Relaxed crystal structures

Zn2TeS (Cm), relaxed in HSEsol:
{"group": "Cm", "cell": {"a": 13.376, "b": 4.051, "c": 6.995, "beta": 100.38}, "sites": [["Zn", "2a", 0, 0, 0], ["Zn", "2a", 0.2278, 0, 0.748], ["Zn", "2a", 0.4719, 0, 0.4433], ["Zn", "2a", 0.7438, 0, 0.2029], ["Te", "2a", 0.4255, 0, 0.7911], ["Te", "2a", 0.6694, 0, 0.5254], ["S", "2a", 0.1784, 0, 0.0486], ["S", "2a", 0.9212, 0, 0.2751]]}

NaZn2InTe4 (I-42m), relaxed in HSEsol:
{"group": "I-42m", "cell": {"a": 6.357, "c": 12.693}, "sites": [["Na", "2a", 0, 0, 0], ["Zn", "4d", 0, 0.5, 0.25], ["In", "2b", 0, 0, 0.5], ["Te", "8i", 0.2394, 0.2394, 0.3619]]}

NaZn2InTe4 (I-4), relaxed in HSEsol:
{"group": "I-4", "cell": {"a": 6.37, "c": 12.602}, "sites": [["Zn", "2a", 0, 0, 0], ["In", "2b", 0, 0, 0.5], ["Zn", "2c", 0, 0.5, 0.25], ["Na", "2d", 0, 0.5, 0.75], ["Te", "8g", 0.2208, 0.2606, 0.1214]]}
